Relaxed surfaces of IrLa2Br2 (P-3m1)

Miller indices refer to the conventional cell with roughly a = 4.2 Å, c = 10.4 Å. A slab's termination, or an adsorbate's site, needn't be the most stable one. Unless it was free, the lattice is the bulk crystal's, which may come from another functional.

A (0001) slab (2 Br, 1 Ir and 2 La atoms), relaxed in r2SCAN:
5
Lattice="4.206 0 0 -2.103 3.6425 0 0 0 22.8256" pbc="T T F"
Br 0 2.428 7.817
La 2.103 1.214 9.779
Ir 0 0 11.413
La 0 2.428 13.047
Br 2.103 1.214 15.008

A (0001) slab with H added as an adsorbate (6 Br, 1 H, 3 Ir and 6 La atoms), relaxed in r2SCAN with the first 9 atoms held:
16
Lattice="0 7.2851 0 -6.3091 3.6425 0 0 0 22.8256" pbc="T T F"
Br -4.206 2.428 6.567
Br 0 2.428 6.567
Br -2.103 6.071 6.567
La -2.103 1.214 8.529
La -4.206 4.857 8.529
La 0 4.857 8.529
Ir 0 0 10.163
Ir -2.103 3.643 10.163
Ir -4.206 7.285 10.163
La -4.179 2.414 11.841
La 0 2.451 11.838
La -2.13 6.057 11.841
H 0 7.276 11.877
Br -2.134 1.232 13.796
Br 0 4.815 13.789
Br -4.175 4.874 13.796

A (0001) slab with CO added as an adsorbate (6 Br, 1 C, 3 Ir, 6 La and 1 O atoms), relaxed in r2SCAN with the first 9 atoms held:
17
Lattice="0 7.2851 0 -6.3091 3.6425 0 0 0 22.8256" pbc="T T F"
Br -4.206 2.428 6.567
Br 0 2.428 6.567
Br -2.103 6.071 6.567
La -2.103 1.214 8.529
La -4.206 4.857 8.529
La 0 4.857 8.529
Ir 0 0 10.163
Ir -2.103 3.643 10.163
Ir -4.206 7.285 10.163
La -4.205 2.427 11.796
La -0.003 2.426 11.797
La -2.103 6.073 11.796
Br -4.205 4.856 13.757
Br 0 4.856 13.757
Br -2.106 8.498 13.755
C -5.818 6.339 16.881
O -4.883 6.909 17.145
